Relaxed surfaces of NbGaSi (Cmcm)

Miller indices refer to the conventional cell with roughly a = 3.6 Å, b = 14.2 Å, c = 3.7 Å. A slab's termination, or an adsorbate's site, needn't be the most stable one. Unless it was free, the lattice is the bulk crystal's, which may come from another functional.

A (021) slab (10 Ga, 10 Nb and 10 Si atoms), relaxed in r2SCAN:
30
Lattice="3.6052 0 0 -1.8026 7.9334 0 0 0 30.0665" pbc="T T F"
Si 0 5.565 7.47
Ga 1.803 1.089 7.626
Nb 1.803 3.888 8.434
Nb 1.803 7.033 8.822
Ga 0 1.904 9.214
Si 0 5.136 9.794
Si 0 7.458 10.613
Ga 1.803 2.688 10.919
Nb 1.803 5.48 11.626
Nb 0 0.781 12.008
Ga 0 3.531 12.575
Si 0 6.801 12.98
Si 1.803 1.146 13.857
Ga 1.803 4.38 14.216
Nb 1.803 7.143 14.851
Nb 0 2.456 15.215
Ga 0 5.219 15.851
Si 1.803 0.52 16.21
Si 1.803 2.798 17.086
Ga 1.803 6.068 17.491
Nb 0 0.885 18.059
Nb 0 4.119 18.441
Ga 0 6.911 19.147
Si 1.803 2.141 19.453
Si 1.803 4.463 20.272
Ga 1.803 7.695 20.852
Nb 0 2.566 21.244
Nb 0 5.711 21.632
Ga 1.803 0.577 22.441
Si 1.803 4.034 22.596

A (111) slab (10 Ga, 10 Nb and 10 Si atoms), relaxed in r2SCAN with the first 10 atoms held:
30
Lattice="5.1199 0 0 1.2693 7.1667 0 0 0 26.5995" pbc="T T F"
Nb 3.205 5.487 11.556
Si 5.765 6.023 11.653
Ga 1.936 3.132 12.43
Ga 4.496 3.12 12.427
Si 0.667 0.23 13.204
Nb 3.227 0.766 13.301
Nb 5.786 5.029 14.075
Si 3.227 5.566 14.172
Ga 1.957 2.663 14.946
Ga 4.517 2.675 14.948
Ga 1.689 3.781 7.428
Ga 4.27 4.211 7.511
Si 0.577 1.174 8.079
Nb 3.173 1.701 8.378
Si 3.204 6.481 8.806
Nb 5.761 5.961 9.048
Ga 1.924 3.6 9.948
Ga 4.484 3.557 9.944
Si 3.162 0.614 10.667
Nb 0.629 1.202 10.784
Si 4.521 7.001 15.672
Nb 0.692 0.287 15.782
Nb 3.255 4.631 16.547
Si 5.848 5.157 16.61
Ga 2.005 2.183 17.731
Ga 4.558 2.196 17.777
Nb 4.569 6.884 18.137
Si 2.046 6.555 18.367
Nb 5.847 4.328 18.927
Si 3.302 4.588 19.249

A (130) slab (20 Ga, 20 Nb and 20 Si atoms), relaxed in r2SCAN with the first 26 atoms held:
60
Lattice="7.2707 0 0 0 8.8864 0 0 0 29.084" pbc="T T F"
Ga 2.726 2.803 11.689
Ga 6.362 2.803 11.689
Ga 0.909 1.696 13.112
Ga 4.544 1.696 13.112
Nb 0.909 7.771 13.227
Nb 4.544 7.771 13.227
Si 0.909 4.949 13.335
Si 4.544 4.949 13.335
Si 2.726 6.241 14.326
Si 6.362 6.241 14.326
Nb 2.726 3.42 14.434
Nb 6.362 3.42 14.434
Ga 2.726 0.609 14.549
Ga 6.362 0.609 14.549
Ga 0.909 8.388 15.972
Ga 4.544 8.388 15.972
Nb 0.909 5.577 16.088
Nb 4.544 5.577 16.088
Si 0.909 2.755 16.196
Si 4.544 2.755 16.196
Si 2.726 4.047 17.187
Si 6.362 4.047 17.187
Nb 2.726 1.226 17.295
Nb 6.362 1.226 17.295
Ga 2.726 7.301 17.41
Ga 6.362 7.301 17.41
Si 0.909 0.434 7.62
Si 4.544 0.514 7.577
Nb 0.909 3.086 7.63
Ga 4.544 6.04 7.643
Nb 4.544 3.184 7.664
Si 2.731 1.689 8.577
Si 6.357 1.689 8.577
Ga 2.502 5.015 8.6
Ga 6.586 5.015 8.6
Nb 2.751 7.823 8.82
Nb 6.338 7.823 8.82
Ga 4.544 3.994 10.15
Ga 0.909 3.861 10.242
Nb 0.909 1.043 10.378
Nb 4.544 1.059 10.369
Si 0.909 7.07 10.424
Si 4.544 7.125 10.504
Si 2.715 8.42 11.468
Si 6.373 8.42 11.468
Nb 2.718 5.608 11.594
Nb 6.371 5.608 11.594
Ga 0.909 6.208 18.783
Nb 0.909 3.358 18.87
Nb 4.544 3.38 18.892
Ga 4.544 6.271 18.998
Si 0.909 0.638 19.102
Si 4.544 0.607 19.133
Nb 2.66 7.979 20.017
Nb 6.428 7.979 20.017
Si 2.723 1.816 20.116
Si 6.366 1.816 20.116
Ga 2.784 4.98 20.332
Ga 6.304 4.98 20.332
Ga 0.909 6.347 21.402

A (192) slab (20 Ga, 20 Nb and 20 Si atoms), relaxed in r2SCAN:
60
Lattice="8.0751 0 0 -1.6636 10.1522 0 0 0 26.0973" pbc="T T F"
Si 5.217 6.583 7.523
Ga 6.546 2.855 7.695
Nb -0.563 5.454 7.815
Ga 7.635 0.813 8.366
Ga 4.016 1.851 8.412
Si 1.956 5.365 8.444
Si 1.127 7.615 8.454
Nb -1.305 8.386 8.51
Nb 4.453 4.389 8.801
Ga 1.92 0.526 9.232
Nb 3.572 7.308 9.537
Si 6.848 4.146 9.815
Si 5.98 6.411 9.806
Ga 2.755 9.953 9.768
Nb 1.196 3.151 9.854
Ga 5.157 9.526 10.381
Nb 0.351 6.182 10.666
Si 3.596 2.974 10.822
Si 2.752 5.227 10.8
Nb 6.03 1.978 10.94
Ga -0.474 8.892 11.017
Ga 1.947 8.312 11.594
Nb 5.193 5.013 11.801
Si 0.392 1.747 11.871
Si -0.414 4.065 12.026
Nb 2.818 0.807 12.065
Ga 4.381 7.71 12.153
Ga 6.806 7.144 12.776
Nb 2.002 3.86 12.909
Si 5.241 0.609 12.988
Si 4.417 2.894 13.109
Nb 5.992 9.795 13.188
Ga 1.188 6.512 13.321
Ga 3.613 5.946 13.945
Nb 6.839 2.696 14.032
Si 0.333 9.59 14.072
Si 1.191 1.756 14.226
Nb 2.801 8.642 14.297
Ga 6.047 5.343 14.503
Ga 0.393 4.763 15.08
Nb 3.628 1.525 15.158
Si 6.062 0.529 15.275
Si 5.242 8.428 15.297
Nb -0.432 7.473 15.431
Ga 2.837 4.13 15.716
Nb 0.386 0.352 16.243
Ga 5.239 3.703 16.33
Si 2.014 7.244 16.291
Si 1.146 9.509 16.282
Nb 4.422 6.347 16.56
Ga -0.338 2.977 16.865
Nb 3.541 9.266 17.296
Nb 1.224 5.269 17.588
Si 6.867 6.04 17.643
Ga 5.642 1.652 17.686
Ga 2.022 2.69 17.732
Si 6.038 8.291 17.654
Nb 0.482 8.202 18.282
Ga 3.111 0.648 18.402
Si 2.777 7.072 18.574

A (2 10 1) slab (20 Ga, 20 Nb and 20 Si atoms), relaxed in r2SCAN:
60
Lattice="8.1154 0 0 4.004 10.7204 0 0 0 25.0357" pbc="T T F"
Si 2.507 4.142 7.42
Ga 3.759 7.836 7.562
Nb 4.785 5.241 7.788
Ga 4.764 9.962 8.029
Nb 1.743 1.736 8.053
Si 4.205 2.552 8.077
Ga 9.303 8.884 8.153
Si 7.319 5.458 8.351
Nb 9.798 6.392 8.719
Ga 7.18 10.221 8.91
Nb 6.5 2.965 9.123
Si 8.927 3.853 9.078
Ga 5.714 0.312 9.383
Si 4.067 6.662 9.734
Nb 6.476 7.63 9.672
Ga 8.128 0.78 9.985
Nb 3.245 4.07 10.111
Si 5.711 5.033 10.288
Ga 2.464 1.381 10.589
Si 8.889 7.864 10.628
Nb 11.32 8.882 10.692
Ga 4.877 2.028 11.156
Nb 8.103 5.275 11.161
Si 2.394 6.218 11.364
Si 5.639 9.121 11.605
Ga 7.307 2.603 11.693
Nb 8.082 10.089 11.73
Ga 1.614 3.234 12.222
Nb 4.839 6.487 12.257
Si 7.268 7.446 12.374
Si 10.511 10.346 12.662
Nb 0.82 0.584 12.779
Ga 4.045 3.837 12.814
Ga 6.468 4.468 13.343
Nb 9.697 7.703 13.306
Si 4.024 8.671 13.431
Si 3.265 0.853 13.672
Nb 5.671 1.796 13.874
Ga 8.898 5.043 13.879
Nb 6.459 8.909 14.343
Ga 3.195 5.69 14.446
Si 8.89 9.928 14.408
Si 8.063 2.038 14.748
Nb 2.414 3.001 14.925
Ga 5.647 6.291 15.051
Si 1.592 0.409 15.301
Nb 11.303 10.161 15.364
Ga 8.06 6.759 15.652
Nb 7.275 4.106 15.913
Si 4.848 3.218 15.957
Ga 10.599 7.57 16.125
Nb 3.976 0.679 16.317
Si 6.456 1.613 16.685
Ga 8.476 8.907 16.883
Si 9.57 4.519 16.958
Nb 3.916 5.336 16.983
Ga 4.899 7.829 17.006
Nb 0.874 1.831 17.248
Ga 5.905 9.956 17.474
Si 3.152 2.929 17.616

A (151) slab (12 Ga, 12 Nb and 12 Si atoms), relaxed in r2SCAN with the first 15 atoms held:
36
Lattice="5.1199 0 0 1.2268 9.5225 0 0 0 25.6493" pbc="T T F"
Nb 3.141 5.737 10.677
Ga 1.851 8.206 11.189
Ga 4.411 8.197 11.181
Nb 1.893 1.144 11.694
Si 4.453 1.548 12.06
Si 3.163 3.613 12.206
Nb 0.603 4.017 12.573
Ga 1.872 6.477 13.077
Ga 4.432 6.486 13.085
Nb 5.701 8.946 13.589
Si 3.141 9.35 13.955
Si 0.624 1.893 14.102
Nb 3.184 2.297 14.468
Ga 1.893 4.766 14.981
Ga 4.453 4.757 14.972
Ga 5.35 2.803 7.051
Ga 2.922 2.294 7.382
Nb 1.864 4.694 8.122
Si 4.408 5.144 8.094
Si 3.105 7.205 8.406
Nb 5.689 7.359 8.913
Ga 3.133 0.34 9.024
Ga 0.561 0.427 9.138
Nb 4.441 2.919 9.86
Si 1.877 3.206 10.148
Si 5.675 5.28 10.329
Nb 3.163 7.245 15.504
Si 5.751 7.693 15.783
Si 3.191 0.326 16.131
Nb 0.632 0.535 16.315
Ga 1.881 3.011 17.04
Ga 4.46 2.999 17.022
Nb 5.708 5.629 17.244
Si 3.152 5.674 17.751
Nb 4.419 8.112 17.936
Si 1.899 7.844 18.025

A (261) slab (16 Ga, 16 Nb and 16 Si atoms), relaxed in r2SCAN:
48
Lattice="8.1154 0 0 2.4024 8.5555 0 0 0 24.7699" pbc="T T F"
Ga 2.615 2.19 7.589
Nb 3.314 4.99 7.637
Si 4.119 7.458 7.55
Ga 5.051 2.611 7.787
Si 5.79 5.722 7.864
Nb 6.421 8.468 8.151
Ga 7.36 3.084 8.465
Si 6.523 0.038 8.733
Nb 8.11 5.953 8.954
Si 2.418 6.84 9.111
Ga 1.536 3.68 9.29
Nb 0.828 0.881 9.357
Ga 4.065 3.973 9.95
Nb 4.84 6.77 10.169
Si 3.249 0.931 10.3
Si 7.296 7.7 10.546
Nb 5.685 1.776 10.639
Ga 6.488 4.49 10.643
Ga 8.9 4.965 11.388
Nb 9.707 7.687 11.481
Si 8.089 1.836 11.574
Si 1.607 0.014 11.862
Nb 2.412 2.721 11.941
Ga 3.219 5.433 12.036
Ga 5.644 5.866 12.734
Nb 4.048 0.022 12.829
Si 4.854 2.729 12.908
Si 6.487 0.908 13.196
Nb 7.271 3.612 13.289
Ga 8.078 6.334 13.382
Nb 0.775 0.967 14.131
Ga 2.375 6.809 14.127
Si 1.567 3.6 14.224
Si 3.212 1.812 14.47
Nb 4.022 4.529 14.601
Ga 4.798 7.326 14.82
Nb 5.632 1.862 15.413
Ga 7.327 7.619 15.48
Si 6.444 4.459 15.659
Nb 8.868 5.346 15.816
Si 8.052 2.706 16.037
Ga 9.618 8.215 16.304
Nb 2.441 2.831 16.619
Si 3.073 5.577 16.906
Ga 1.409 0.133 16.983
Nb 5.549 6.309 17.133
Ga 3.845 0.554 17.181
Si 4.743 3.841 17.22

A (132) slab (14 Ga, 14 Nb and 14 Si atoms), relaxed in r2SCAN:
42
Lattice="8.0751 0 0 -3.2462 7.4599 0 0 0 24.7562" pbc="T T F"
Ga 3.166 4.989 7.424
Si 0.387 0.561 7.522
Nb 1.998 2.562 7.639
Si 4.438 1.903 7.949
Ga -2.01 4.688 8.217
Nb -0.481 7.09 8.266
Ga 0.453 4.499 8.653
Si 2.032 7.261 8.818
Nb 6.859 2.084 9.009
Si 1.19 1.325 9.639
Nb 4.426 6.452 9.593
Ga 2.786 4.086 9.757
Ga 5.219 3.851 10.447
Nb 3.629 1.529 10.531
Si -1.225 6.669 10.606
Si 6.035 0.732 11.054
Ga -0.408 3.633 11.148
Nb 1.209 5.937 11.18
Nb 0.4 1.012 12.05
Ga 1.984 3.359 12.017
Si 3.626 6.152 12.09
Si 2.839 0.248 12.666
Ga 4.482 3.042 12.739
Nb -2.01 5.389 12.707
Nb 5.256 0.463 13.576
Ga -1.202 2.768 13.608
Si 0.431 5.668 13.702
Nb 2.837 4.872 14.225
Si 4.445 7.191 14.151
Ga 1.246 2.55 14.309
Ga 3.679 2.315 15
Si 5.276 5.076 15.117
Nb -1.207 7.408 15.163
Nb -0.394 4.317 15.748
Si 1.187 6.6 15.938
Ga 6.013 1.901 16.103
Ga 0.4 1.712 16.539
Nb 3.7 6.771 16.491
Si 2.028 4.498 16.807
Nb 4.468 3.839 17.117
Si -1.996 5.84 17.234
Ga 3.299 1.411 17.332
